Relaxed structures: amorphous Al49Si31Y15Ca5 oxide

A learned potential made each cell by melting and quenching, and DFT then relaxed it at 0 K.

A cell of the glass, with its volume free (Al18Ca2O62Si12Y6), relaxed in r2SCAN+rVV10:
100
Lattice="10.7895 0 0 0 10.7895 0 0 0 10.7895" pbc="T T T"
Si 7.981 10.311 0.133
Y 5.93 2.574 0.297
Si 2.675 8.724 0.331
O 10.68 1.704 0.448
O 3.721 9.994 0.478
Si 10.428 8.722 0.581
O 6.857 9.291 0.745
O 1.345 5.239 0.787
O 7.048 6.623 0.86
Al 3.017 5.654 0.961
O 3.3 7.369 0.958
O 1.201 9.05 0.986
O 9.346 9.924 0.988
Si 7.327 5.047 1.092
Al 10.456 5.769 1.329
O 9.914 7.472 1.502
O 4.895 1.631 1.842
O 8.824 4.885 1.784
Al 3.814 0.295 1.875
O 6.216 4.203 1.88
Al 0.613 1.457 1.969
O 2.274 1.009 2.199
Y 7.572 8.129 2.498
O 3.236 5.059 2.593
O 0.504 2.905 2.965
O 0.153 5.336 3.061
O 5.411 7.664 3.097
O 0.118 0.274 3.19
Al 1.586 4.28 3.309
O 3.504 10.009 3.292
Ca 4.746 3.349 3.537
Al 9.271 4.819 3.496
Al 4.267 6.328 3.456
O 6.147 10.264 3.645
Al 1.83 10.687 3.683
O 8.605 6.374 3.971
Al 4.83 9.106 3.997
O 2.953 7.179 4.227
O 8.304 0.505 4.505
O 8.698 3.599 4.531
O 9.049 8.713 4.464
Y 10.128 1.846 4.622
O 6.374 2.236 4.619
Si 6.688 0.64 4.669
O 2.492 3.677 4.687
O 4.988 5.361 4.697
O 1.478 9.267 4.865
O 0.325 6.99 4.978
Si 9.528 7.251 4.979
O 1.844 0.935 5.181
Si 1.767 7.69 5.163
Al 9.006 10.068 5.559
O 4.907 8.665 5.681
Al 2.151 2.506 5.925
Al 7.382 3.311 5.86
O 10.345 0.211 6.077
O 6.316 0.12 6.167
Al 1.151 10.365 6.289
Y 4.563 6.545 6.417
O 0.469 2.837 6.5
O 7.227 4.999 6.484
O 9.113 6.922 6.515
O 8.655 2.267 6.691
O 2.343 7.359 6.678
Al 6.177 9.258 6.823
O 3.469 2.137 7.024
O 6.552 7.478 7.041
O 8.259 9.498 7.043
Si 7.724 6.354 7.125
O 6.177 2.758 7.171
O 2.533 9.998 7.299
O 0.234 8.985 7.408
Si 9.981 2.749 7.525
Si 4.708 2.84 7.788
O 4.258 4.429 7.944
Al 1.832 8.481 7.975
Ca 7.359 0.86 8.167
O 9.597 4.177 8.15
Al 9.526 9.058 8.358
O 5.606 9.645 8.475
O 10.139 1.584 8.672
O 7.947 6.402 8.76
O 4.694 6.727 8.836
Y 3.625 0.028 8.936
O 2.2 5.78 9.048
O 4.854 2.008 9.21
Si 3.783 5.433 9.161
Al 8.755 4.977 9.412
O 8.217 9.711 9.42
O 1.179 3.233 9.464
O 2.591 8.619 9.512
O 1.717 0.665 9.601
Y 6.363 7.918 9.713
Si 0.589 1.761 9.793
O 10.36 8.395 9.796
Al 0.938 4.869 9.857
O 10.123 5.458 10.347
O 7.491 4.26 10.424
O 4.07 4.786 10.628
O 7.455 1.026 10.703

A cell of the glass, with its volume free (Al19Ca2O62Si12Y5), relaxed in r2SCAN+rVV10:
100
Lattice="10.7884 0 0 0 10.7884 0 0 0 10.7884" pbc="T T T"
O 0.199 2.922 0.164
O 6.725 3.766 0.281
O 9.352 5.693 0.534
O 5.926 10.197 0.49
O 4.043 1.891 0.556
Ca 7.026 5.887 0.816
Y 6.43 1.662 0.965
O 3.523 4.656 1.064
Al 10.437 6.964 1.061
O 4.599 7.557 1.102
O 8.521 10.28 1.246
Si 8.114 8.703 1.361
O 3.48 10.205 1.372
O 0.999 6.186 1.748
Al 5.095 9.143 1.698
Si 0.247 2.528 1.833
Al 3.406 3.04 1.756
O 10.583 0.959 1.929
Al 4.008 6.15 1.945
O 9.436 8.015 1.984
O 1.778 2.656 2.199
O 6.852 8.493 2.355
Si 9.214 0.302 2.464
O 5.565 5.487 2.519
O 9.919 3.384 2.606
O 8.048 1.444 2.757
Al 3.675 0.319 2.911
O 4.19 2.175 3.215
O 5.147 10.176 3.225
Si 1.407 6.337 3.305
O 3.017 6.475 3.337
Al 8.578 2.934 3.634
O 7.149 3.88 3.803
O 9.412 10.163 3.776
O 0.572 7.545 3.943
O 2.329 10.698 3.914
Si 6.06 5.044 3.964
O 0.997 4.9 4.064
Y 6.895 9.568 4.393
Al 10.247 8.707 4.547
O 6.69 6.372 4.669
O 4.739 4.567 4.863
Al 4.218 2.661 5.016
O 8.624 8.078 4.986
O 9.057 2.375 5.271
O 7.009 0.681 5.448
Si 1.525 4.482 5.508
Si 2.666 10.748 5.471
O 3.967 0.939 5.644
Si 8.002 6.709 5.573
O 2.583 3.178 5.66
O 8.985 5.496 5.686
O 0.341 9.092 6.043
Si 8.369 1.16 6.124
O 2.29 5.736 6.123
O 1.441 0.801 6.249
Al 3.987 5.523 6.244
O 5.473 2.716 6.344
O 3.005 9.391 6.256
O 5.91 9.303 6.36
O 4.644 7.035 6.549
O 0.463 3.8 6.562
O 9.244 10.684 6.609
O 7.301 7.196 7.011
Al 1.738 8.507 7.044
Al 1.45 2.386 7.101
Y 9.102 3.949 7.087
Al 0.144 10.634 7.102
Si 5.772 7.915 7.168
Y 5.485 0.615 7.268
O 8.068 1.837 7.602
Si 5.588 3.576 7.719
O 4.334 4.607 7.747
O 6.988 4.35 7.995
O 0.018 1.486 8.151
O 1.877 7.21 8.232
O 9.951 6.965 8.283
O 1.138 9.69 8.26
O 2.159 2.721 8.714
Y 8.361 8.35 8.703
O 7.073 10.348 8.684
O 5.783 8.124 8.783
O 5.692 2.431 8.869
Al 8.473 0.637 8.959
Si 0.553 6.865 9.068
O 9.107 3.867 9.245
O 4.272 10.605 9.21
O 9.632 10.148 9.411
Al 7.414 3.255 9.528
Al 0.918 1.873 9.636
Ca 2.981 4.661 9.611
Al 5.711 9.669 9.648
O 0.771 5.38 9.72
Al 0.51 9.749 9.866
O 7.97 1.671 10.245
O 1.535 0.379 10.4
Al 10.179 4.485 10.422
O 0.371 7.978 10.395
Al 3.386 0.364 10.672
O 7.772 8.016 10.721

A cell of the glass, with its volume free (Al18Ca2O60Si11Y6), relaxed in r2SCAN+rVV10:
97
Lattice="10.6407 0 0 0 10.6407 0 0 0 10.6407" pbc="T T T"
O 8 2.611 0.105
Y 3.803 8.722 0.125
O 8.447 5.237 0.23
O 6.087 8.348 0.379
O 2.096 10.388 0.512
Al 2.464 2.755 0.552
O 2.294 4.512 0.638
Al 10.502 8.075 0.726
O 4.109 2.342 1.139
Si 8.406 3.837 1.112
Y 6.763 6.457 1.1
O 9.047 0.41 1.335
O 6.097 0.678 1.626
O 1.364 7.806 1.646
O 1.326 2.057 1.724
Al 5.381 3.796 1.663
O 9.022 7.838 1.746
O 9.759 3.732 1.945
O 7.081 4.242 1.979
O 4.672 5.341 2.007
Al 1.713 0.384 2.112
Al 2.95 5.109 2.153
Al 7.735 0.436 2.42
O 3.798 8.542 2.4
Al 4.64 1.228 2.535
Al 0.475 3.143 2.838
Si 2.423 7.873 2.861
O 0.434 10.248 2.984
O 3.174 0.452 3.075
O 5.26 2.864 3.224
O 1.89 4.169 3.274
Si 8.674 8.242 3.277
O 2.713 6.382 3.401
O 7.945 9.654 3.514
O 7.753 1.773 3.614
O 7.675 7.028 3.862
O 5.482 0.646 4.165
Si 6.307 2.07 4.193
O 1.968 8.646 4.25
O 10.019 8.184 4.251
Si 0.503 9.427 4.343
O 0.101 2.539 4.388
Al 2.21 5.206 4.716
Y 4.069 9.685 4.699
O 5.659 8.325 5.05
Si 6.85 7.317 5.324
O 6.261 2.594 5.729
O 3.481 4.535 5.654
O 1.104 6.005 5.703
O 0.462 10.178 5.722
Si 10.008 2.713 5.783
Ca 7.751 10.284 5.937
O 9.293 4.147 5.989
Y 9.81 6.382 6.122
O 9.087 1.427 6.194
O 6.617 6.074 6.334
O 8.036 8.007 6.278
O 5.475 0.195 6.72
O 3.333 9.171 6.815
Si 5.446 1.805 6.949
O 0.507 2.314 6.999
O 3.921 2.335 7.014
Al 10.518 0.538 7.102
Si 3.548 3.94 7.126
Ca 7.377 4.107 7.238
O 0.162 7.982 7.72
Al 1.824 8.877 7.742
O 9.262 10.084 7.749
Al 4.755 9.588 7.786
Al 7.277 7.077 7.929
O 4.78 4.639 7.964
O 8.724 5.903 8.017
O 2.252 4.156 8.064
O 6.094 8.501 8.13
O 1.267 10.497 8.143
O 6.32 2.271 8.194
Al 0.879 2.948 8.628
Si 9.739 8.86 8.674
O 0.046 4.345 9.224
O 2.46 8.069 9.152
O 8.328 8.14 9.173
O 6.498 6.073 9.265
Si 5.126 5.235 9.446
O 4.716 10.283 9.423
O 10.304 1.451 9.459
Al 9.524 5.568 9.55
Y 1.884 5.9 9.492
O 2.048 2.042 9.669
Al 6.843 9.17 9.663
O 7.469 0.147 9.753
Al 1.107 0.397 9.818
O 4.038 6.253 10.066
O 10.439 9.38 10.098
Y 5.801 1.55 10.182
O 10.608 6.746 10.248
Al 8.861 1.064 10.406
O 5.473 3.983 10.452

A cell of the glass, with its volume free (Al19Ca2O62Si12Y5), relaxed in r2SCAN+rVV10:
100
Lattice="10.8018 0 0 0 10.8018 0 0 0 10.8018" pbc="T T T"
O 6.739 0.314 0.063
Si 2.296 3.321 0.185
O 3.883 3.082 0.279
O 5.669 5.608 0.257
O 10.06 4.142 0.39
Al 4.953 10.464 0.506
O 1.562 1.931 0.604
O 8.456 6.743 0.641
O 3.998 9.066 0.907
O 6.712 2.77 1.261
O 1.49 9.627 1.261
O 2.053 4.464 1.351
O 8.535 9.731 1.426
Al 5.119 6.004 1.945
O 4.564 0.588 2.015
Al 9.742 4.154 2.1
Y 2.206 0.701 2.242
Si 8.021 6.601 2.247
Al 2.764 8.507 2.151
O 8.084 4.977 2.376
Y 10.342 9.241 2.441
O 6.465 7.043 2.468
O 10.534 5.628 2.633
O 3.865 7.069 2.557
O 8.833 2.666 2.693
O 1.254 7.707 2.801
Al 7.143 3.446 2.93
Si 1.869 3.983 2.89
O 5.332 4.542 2.895
O 0.176 0.472 2.961
O 0.439 3.2 2.988
O 8.85 7.564 3.228
O 2.996 2.881 3.304
Al 10.156 1.887 3.426
Si 5.178 0.575 3.539
O 2.938 9.713 3.533
Si 0.783 6.383 3.558
O 5.801 2.06 3.703
Al 4.598 3.383 3.93
O 1.973 5.273 3.873
O 5.954 10.053 3.909
Y 5.114 8.085 4.135
O 7.331 3.855 4.643
O 9.874 9.595 4.708
O 3.963 0.743 4.881
O 0.152 6.814 5.001
O 9.928 1.545 5.15
Al 2.81 9.996 5.303
Y 8.729 7.799 5.405
O 3.352 8.348 5.604
Si 10.319 10.797 5.642
O 4.379 3.305 5.69
O 6.5 7.481 5.711
O 1.187 0.055 5.865
O 0.355 3.943 5.902
Al 7.761 4.409 6.143
Al 10.62 5.55 6.144
Si 4.28 1.779 6.215
O 8.893 5.758 6.254
Al 10.17 2.661 6.538
O 4.138 6.145 6.921
O 9.661 0.017 7.086
O 5.363 1.03 7.124
O 2.879 1.929 7.097
Al 3.537 7.811 7.24
O 3.021 10.365 7.187
O 8.696 3.27 7.274
O 6.495 4.476 7.381
Al 6.456 8.008 7.399
O 8.014 8.681 7.448
Si 1.699 0.719 7.482
O 0.846 5.848 7.538
O 0.575 2.028 7.59
Y 2.272 4.071 7.551
Si 5.263 5.434 7.847
O 10.61 8.287 7.769
O 4.963 8.854 7.753
Al 4.591 10.562 8.063
Al 9.38 9.485 8.152
Si 0.727 7.174 8.488
O 2.294 7.72 8.52
O 6.105 6.673 8.572
Al 7.774 3.62 8.787
O 4.327 4.569 8.839
O 1.233 0.116 8.899
O 1.714 3.711 9.533
O 8.146 5.256 9.486
O 6.259 2.922 9.603
O 4.294 0.022 9.732
O 9.03 10.112 9.716
Ca 10.719 1.81 9.86
O 8.481 2.238 9.892
O 0.064 6.728 9.886
Ca 2.397 9.47 10.049
Al 6.994 6.652 10.214
O 6.922 8.503 10.322
Al 5.088 4.023 10.367
Al 9.614 5.644 10.489
Si 7.114 1.999 10.742
Si 7.882 9.74 10.789

A cell of the glass, with its volume free (Al18Ca2O60Si11Y6), relaxed in r2SCAN+rVV10:
97
Lattice="10.6724 0 0 0 10.6724 0 0 0 10.6724" pbc="T T T"
Al 8.236 3.306 0.038
Al 6.198 8.742 0.036
O 1.538 1.62 0.058
Si 3.181 1.776 0.195
O 8.428 5.119 0.368
Si 9.221 9.045 0.533
O 9.941 2.668 0.712
O 6.562 7.078 0.696
Al 3.653 9.425 0.896
O 7.576 1.889 1.022
O 9.996 10.428 1.027
O 9.81 7.648 1.056
O 7.693 9.308 1.055
Al 0.962 0.396 1.253
O 3.421 7.589 1.312
O 5.347 9.582 1.392
Al 9.421 5.995 1.534
O 3.335 2.119 1.809
O 2.248 10.058 1.762
Al 9.066 1.209 1.86
O 0.001 4.955 2.318
Al 6.745 7.017 2.436
Al 10.506 3.118 2.481
O 0.42 1.406 2.559
Al 6.648 9.951 2.552
O 2.595 4.575 2.896
O 8.261 6.239 2.9
O 8.922 2.731 3.022
Si 3.488 3.238 2.983
O 5.098 3.684 2.968
O 8.086 0.245 3.115
Y 6.903 2.308 3.208
O 5.466 6.195 3.31
O 6.652 8.427 3.49
O 5.5 0.332 3.614
Al 1.082 4.969 3.772
Ca 2.26 0.469 3.89
Ca 3.417 7.224 3.998
Si 5.537 4.81 4.125
O 0.565 3.332 4.234
O 3.308 2.437 4.355
O 7.077 4.336 4.429
Al 8.321 5.615 4.575
O 2.425 9.045 4.801
O 0.125 10.245 4.904
O 10.014 5.66 4.987
O 1.744 5.996 5.056
Si 5.709 0.377 5.242
Al 6.286 8.065 5.225
O 6.79 1.599 5.426
O 4.552 4.765 5.359
Y 8.761 10.637 5.374
O 7.407 6.735 5.615
Si 0.156 2.648 5.68
Si 1.119 9.252 5.706
O 6.579 9.732 5.71
O 9.362 2.013 5.782
O 4.801 7.524 5.91
Si 0.443 6.348 6.006
O 0.236 7.933 5.975
O 1.404 1.601 6.055
O 4.451 0.582 6.195
Y 3.58 2.91 6.503
O 0.333 3.737 6.8
O 1.499 9.914 7.18
O 8.582 5.001 7.295
Y 7.597 2.442 7.41
Y 4.807 5.86 7.405
Al 7.937 6.623 7.359
O 8.411 8.304 7.359
O 8.319 0.224 7.598
Si 1.482 0.829 7.565
O 5.485 3.688 7.595
O 2.969 4.755 7.626
O 0.417 6.022 7.616
O 2.927 1.318 8.09
Al 10.034 4.425 8.082
Si 8.157 9.508 8.412
Y 4.663 10.534 8.408
O 0.294 1.29 8.509
O 6.718 6.421 8.579
O 5.992 1.474 8.717
Al 1.765 5.377 8.689
O 9.093 3.072 9.053
O 6.665 9.408 9.123
Al 5.351 3.028 9.249
O 0.654 4.196 9.396
O 2.352 6.702 9.633
O 9.23 9.198 9.603
Al 0.146 2.51 9.788
O 4.391 8.494 9.943
O 3.839 2.975 10.072
O 6.601 3.877 10.104
O 4.733 5.825 10.068
Al 6.595 5.673 10.203
O 3.781 0.303 10.5
Si 3.692 7.007 10.472

A cell of the glass, with its volume free (Al18CaO61Si12Y6), relaxed in r2SCAN+rVV10:
98
Lattice="10.6795 0 0 0 10.6795 0 0 0 10.6795" pbc="T T T"
O 8.594 1.999 0.287
O 2.792 2.407 0.451
Si 6.061 4.439 0.591
Al 1.064 9.569 0.561
O 8.805 7.297 0.656
Y 9.368 4.093 0.813
O 3.05 6.364 0.93
Si 1.648 3.398 0.974
Y 6.623 7.623 1.079
O 6.186 1.316 1.274
O 4.742 4.153 1.392
O 7.366 4.626 1.484
O 4.835 9.712 1.452
O 0.386 2.579 1.613
O 0.719 7.955 1.578
O 7.335 9.545 1.928
Al 9.845 7.129 2.129
Si 6.066 10.585 2.101
O 2.164 4.36 2.17
Al 3.779 5.362 2.21
O 1.096 10.338 2.232
O 9.834 5.43 2.479
O 4.976 6.676 2.67
Al 0.625 1.269 2.78
Al 0.834 8.827 3.182
O 7.413 7.06 3.282
O 9.72 1.207 3.455
O 9.823 8.34 3.459
O 2.044 2.016 3.629
O 6.136 0.268 3.66
Al 2.156 3.778 3.832
O 3.742 4.552 4.017
Si 5.92 6.953 3.967
Ca 8.312 4.966 4.163
Y 7.947 9.23 4.162
O 1.936 8.246 4.37
O 7.772 2.761 4.571
O 5.767 8.458 4.574
Si 8.963 1.669 4.778
O 1.052 4.577 4.896
O 1.006 0.081 5.035
O 5.946 5.704 5.015
Al 2.483 1.044 5.061
O 3.953 0.178 5.283
O 8.189 0.388 5.437
Y 6.138 1.35 5.548
Al 4.604 4.712 5.556
Al 4.75 9.322 5.772
O 9.954 2.343 5.933
Si 2.261 7.984 5.929
O 2.148 2.326 6.246
O 3.837 7.876 6.173
O 9.966 9.163 6.179
Si 1.532 5.181 6.289
O 4.84 3.078 6.434
O 1.328 6.75 6.434
O 7.786 7.83 6.403
Si 0.578 10.101 6.442
O 8.742 4.771 6.489
O 3.132 4.855 6.601
O 1.799 9.186 6.939
O 5.788 10.162 6.953
Al 8.823 3.144 7.107
Si 8.869 8.659 7.242
Al 0.634 2.25 7.358
O 7.199 2.567 7.426
Al 3.214 3.169 7.456
O 0.271 0.486 7.594
O 0.874 4.426 7.587
O 5.866 5.228 7.751
Y 7.886 6.046 7.83
Al 5.845 3.441 8.061
O 8.26 9.816 8.193
O 9.458 7.591 8.32
O 9.893 2.633 8.438
Al 6.502 10.003 8.542
O 2.111 2.231 8.595
O 4.22 3.762 8.828
Al 4.628 5.531 9.009
O 3.329 6.63 9.044
Al 0.33 5.108 9.133
Y 9.6 0.6 9.452
O 6.926 0.735 9.478
O 9.305 5.273 9.494
O 3.813 0.43 9.7
O 5.706 8.891 9.7
O 0.879 6.754 9.803
Si 2.512 1.349 9.918
Al 9.949 7.632 10.013
O 6.416 3.248 10.093
O 1.199 0.499 10.348
O 5.843 5.808 10.337
Si 2.459 7.08 10.335
O 10.282 9.323 10.263
O 0.906 4.213 10.49
O 2.615 8.748 10.531
Al 4.25 9.611 10.471
Si 7.021 1.783 10.668
